Relaxed surfaces of Se11Nd11As12 (Pm)

Miller indices refer to the conventional cell with roughly a = 50.1 Å, b = 4.0 Å, c = 4.1 Å, beta = 92.4°. A slab's termination, or an adsorbate's site, needn't be the most stable one. Unless it was free, the lattice is the bulk crystal's, which may come from another functional.

A (100) slab (12 As, 11 Nd and 11 Se atoms), relaxed in r2SCAN+rVV10 with the first 26 atoms held:
34
Lattice="4.0157 0 0 0 4.0582 0 0 0 63.3374" pbc="T T F"
Nd 0 4.036 13.487
Se 2.008 2.009 14.313
Se 0 4.041 16.573
Nd 2.008 2.024 17.422
As 2.008 0.107 19.872
As 0 1.72 19.963
Nd 0 3.861 22.422
Se 2.008 1.844 23.26
Se 0 3.873 25.508
Nd 2.008 1.832 26.35
As 2.008 3.748 28.805
As 0 2.136 28.898
Nd 0 4.052 31.353
Se 2.008 2.011 32.195
Se 0 4.04 34.444
Nd 2.008 2.023 35.281
As 2.008 0.106 37.74
As 0 1.718 37.833
Nd 0 3.859 40.283
Se 2.008 1.842 41.133
Se 0 3.869 43.382
Nd 2.008 1.827 44.215
As 0 2.118 46.744
As 2.008 3.755 46.683
Nd 0 4.046 49.157
Se 2.008 2.004 50.058
Se 0 0.136 7.55
Nd 2.008 2.168 8.485
As 2.008 0.276 10.933
As 0 1.892 11.028
Se 0 0.002 52.295
Nd 2.008 2.051 53.117
As 2.008 0.119 55.577
As 0 1.571 55.854

A (21-1) slab (48 As, 44 Nd and 44 Se atoms), relaxed in r2SCAN+rVV10 with the first 50 atoms held:
136
Lattice="5.7092 0 0 -1.5271 50.2243 0 0 0 26.8392" pbc="T T F"
As 4.304 3.595 11.536
As 1.566 39.439 11.522
As 1.465 3.592 11.552
Nd 2.775 18.98 11.579
Se -0.072 18.141 11.657
Se 2.783 15.9 11.842
Nd -0.08 15.065 11.903
As 1.282 30.535 11.976
As 4.433 30.467 12.276
Nd 0.048 45.877 12.317
Nd 2.911 10.093 12.45
Se 2.905 45.13 12.381
Se 0.047 9.246 12.511
Se 0.072 42.852 12.591
Se 2.9 6.994 12.695
As 4.137 21.537 12.72
Nd 2.936 41.955 12.675
Nd 0.044 6.171 12.762
Nd -0.054 37.018 12.949
As 1.578 21.654 13.005
Se 2.811 36.19 13.027
As 3.81 48.289 13.018
Nd 2.914 1.407 13.171
Se -0.043 33.948 13.213
Se 0.065 0.465 13.254
Nd 2.803 33.101 13.275
As 1.283 12.725 13.45
As 1.343 48.456 13.39
As 4.433 12.659 13.749
Nd 0.086 28.127 13.822
Se 2.932 27.292 13.883
Nd 2.94 24.212 14.146
Se 0.077 25.051 14.068
As 1.317 39.59 14.097
As 1.479 3.83 14.38
As 4.35 3.828 14.396
Nd -0.05 19.215 14.424
As 4.45 39.674 14.367
Se 2.813 18.376 14.502
Nd 2.805 15.301 14.748
Se -0.042 16.136 14.687
As 4.166 30.77 14.821
As 1.608 30.702 15.121
Se 0.08 45.365 15.226
Nd 2.933 46.112 15.162
Nd 0.087 10.328 15.295
Se 2.932 9.482 15.356
Se 2.957 43.087 15.436
Se 0.076 7.229 15.54
Nd 0.111 42.19 15.519
Se 2.887 26.912 8.056
As 1.186 12.29 8.15
As 4.456 12.257 8.26
Se 0.035 24.542 8.256
Nd 0.029 27.618 8.426
Se 2.788 18.123 8.591
Nd 2.887 23.983 8.657
Se -0.063 15.731 8.924
Nd -0.064 18.601 8.921
As 4.453 39.238 8.926
As 1.248 3.436 8.991
As 4.544 3.429 9
As 1.147 39.178 8.98
Nd 2.798 14.921 9.087
Se -0.003 44.905 9.351
As 1.625 30.233 9.538
Nd 0.038 9.768 9.642
Nd 2.828 45.503 9.586
Se 2.894 9.014 9.656
As 4.108 30.257 9.676
Se 2.889 42.603 9.724
Se 0.04 6.801 9.814
Nd 2.893 6.001 9.949
Nd 0.041 41.841 9.875
Se -0.039 35.922 10.141
As 0.875 47.971 10.087
As 4.472 21.415 10.185
Nd 2.814 36.736 10.175
Nd 0.048 1.079 10.333
Se 2.817 33.712 10.315
Se 2.897 0.159 10.374
As 1.249 21.428 10.351
Nd -0.042 32.97 10.484
As 4.196 48.131 10.474
As 1.567 12.491 10.558
As 4.074 12.523 10.656
Nd 2.887 27.903 11.038
Se 0.034 27.004 11.108
Se 2.888 24.848 11.264
Nd 0.029 23.979 11.351
As 4.121 39.368 11.379
Nd 2.92 6.306 15.593
As 4.482 21.843 15.783
Nd 2.846 37.337 15.774
As 1.282 21.814 15.877
Se 0 36.431 15.856
Se 2.864 34.267 15.977
As 0.995 48.513 15.977
Se 2.947 0.688 16.114
Nd 0.082 1.692 16.076
As 1.604 12.916 16.077
Nd 0.013 33.366 16.069
As 4.092 12.926 16.264
As 4.205 48.717 16.267
Nd 2.929 28.275 16.615
Se 0.068 27.512 16.782
Nd 0.054 24.485 16.948
Se 2.916 25.296 16.956
As 4.162 39.835 17.017
As 1.713 39.89 17.164
Nd 2.811 19.313 17.265
As 4.15 4.065 17.403
Nd -0.044 15.658 17.42
Se -0.046 18.532 17.399
As 4.5 30.986 17.404
As 1.696 4.06 17.484
As 1.273 31.012 17.552
Se 2.805 16.179 17.793
Nd 2.936 10.301 17.974
Nd 0.115 46.334 18.028
Se 2.961 45.59 18.143
As 4.102 21.928 18.2
Nd 2.943 42.556 18.17
Nd 0.082 6.677 18.259
As 1.666 21.977 18.295
Se 0.085 9.856 18.378
Nd 0.041 37.33 18.466
Se 0.094 43.238 18.461
Se 2.939 7.418 18.555
Nd 2.879 33.665 18.672
Nd 2.939 1.633 18.83
Se 2.892 36.679 18.838
As 3.779 48.717 18.774
Se 0.08 0.933 19.073
Se 0.025 34.335 19.057
As 1.422 48.875 19.119

A (011) slab (48 As, 44 Nd and 44 Se atoms), relaxed in r2SCAN+rVV10 with the first 50 atoms held:
136
Lattice="5.7092 0 0 -1.5872 50.0781 0 0 0 26.7969" pbc="T T F"
Nd 0.026 27.412 11.308
Nd 2.743 32.416 11.329
Se -0.103 33.265 11.364
Se 2.75 35.513 11.433
Nd -0.114 36.345 11.45
Nd 2.876 41.281 11.739
Se 0.012 42.182 11.758
Se 2.845 44.469 11.808
Nd -0.012 45.218 11.829
As 1.465 3.116 11.971
As 4.304 3.12 11.955
As 4.107 12.063 12.041
As 1.548 11.963 12.33
As 1.252 20.901 12.317
As 4.403 20.985 12.614
As 4.106 29.925 12.6
As 3.75 47.535 12.8
As 1.548 29.823 12.891
As 1.257 38.77 12.883
As 4.39 38.823 13.161
As 1.283 47.659 13.188
Nd 2.914 0.761 13.331
Se -1.522 49.893 13.307
Nd 0.044 5.54 13.466
Se 2.9 6.365 13.493
Se 0.047 8.624 13.566
Nd 2.911 9.472 13.602
Nd -0.08 14.474 13.623
Se 2.783 15.311 13.658
Se -0.072 17.558 13.728
Nd 2.775 18.4 13.747
Nd 0.056 23.396 14.037
Se 2.902 24.239 14.056
Se 0.047 26.486 14.126
Nd 2.91 27.322 14.161
Nd -0.081 32.327 14.182
Se 2.781 33.176 14.217
Se -0.074 35.424 14.286
Nd 2.771 36.256 14.303
Nd 0.051 41.191 14.592
Se 2.897 42.092 14.611
Se 0.02 44.38 14.661
Nd 2.873 45.129 14.682
As 1.479 3.031 14.808
As 4.35 3.026 14.824
As 1.283 11.974 14.894
As 4.433 11.874 15.183
As 4.137 20.812 15.171
As 1.578 20.895 15.467
As 1.282 29.835 15.453
Se 2.849 6.505 7.654
Se -0.025 8.905 7.706
Se 2.804 15.384 7.796
Se -0.053 17.84 7.874
Nd -0.001 5.856 8.007
Nd 2.826 9.485 8.094
Nd -0.053 14.795 8.158
Se 2.799 24.369 8.194
Nd 2.797 18.428 8.262
Se -0.051 26.698 8.257
Se 2.785 33.254 8.342
Se -0.072 35.678 8.416
Nd -0.056 23.682 8.522
Nd 2.806 27.369 8.645
Nd -0.071 32.599 8.677
Se 2.814 42.149 8.731
Nd 2.78 36.305 8.782
Se -0.073 44.48 8.799
Nd -0.037 41.443 9.073
Nd 2.757 45.147 9.09
As 1.211 3.244 9.204
As 4.495 3.226 9.284
As 1.159 12.129 9.335
As 4.41 12.07 9.484
As 3.998 21.013 9.534
As 1.549 21.057 9.717
As 1.148 29.963 9.846
As 0.821 47.516 9.801
As 4.406 29.909 10.002
As 1.56 38.895 10.238
As 4.012 38.864 10.162
As 4.143 47.668 10.204
Nd 0.047 0.778 10.438
Se 1.311 49.877 10.39
Nd 2.864 5.571 10.628
Se 0.012 6.548 10.695
Se 2.867 8.687 10.744
Nd 0.019 9.608 10.772
Nd 2.756 14.499 10.792
Se -0.09 15.465 10.844
Se 2.763 17.596 10.905
Nd -0.103 18.565 10.911
Nd 2.863 23.414 11.194
Se 0.003 24.336 11.217
Se 2.867 26.518 11.288
As 4.456 29.758 15.623
As 0.957 47.411 15.82
As 1.6 38.738 15.978
As 4.137 38.714 16.016
As 4.17 47.57 16.051
Se 1.379 49.782 16.113
Nd 0.093 0.64 16.196
Nd 2.893 5.5 16.277
Se 0.037 6.257 16.416
Nd 0.036 9.257 16.393
Nd 2.811 14.505 16.423
Se 2.889 8.496 16.451
Nd -0.047 18.196 16.536
Se -0.042 15.202 16.562
Se 2.811 17.489 16.636
Nd 2.893 23.402 16.833
Se 0.034 24.181 16.947
Nd 0.037 27.168 16.941
Se 2.89 26.378 17.011
Nd 2.804 32.37 16.976
Se -0.05 33.068 17.119
Nd -0.053 36.064 17.12
Se 2.8 35.35 17.19
As 1.724 11.8 17.397
Nd 2.902 41.23 17.406
As 4.143 2.891 17.48
Se 0.051 42.051 17.516
Nd 0.041 45.009 17.538
As 1.722 2.9 17.578
As 4.111 11.877 17.596
Se 2.898 44.33 17.589
As 4.578 20.82 17.713
As 1.249 20.739 17.88
As 1.732 29.682 17.978
As 4.115 29.747 18.064
As 1.231 38.608 18.417
As -1.169 38.646 18.488
As 3.72 47.337 18.538
As 1.359 47.496 18.817
Nd 2.945 0.423 18.876
Se -1.503 49.747 19.097
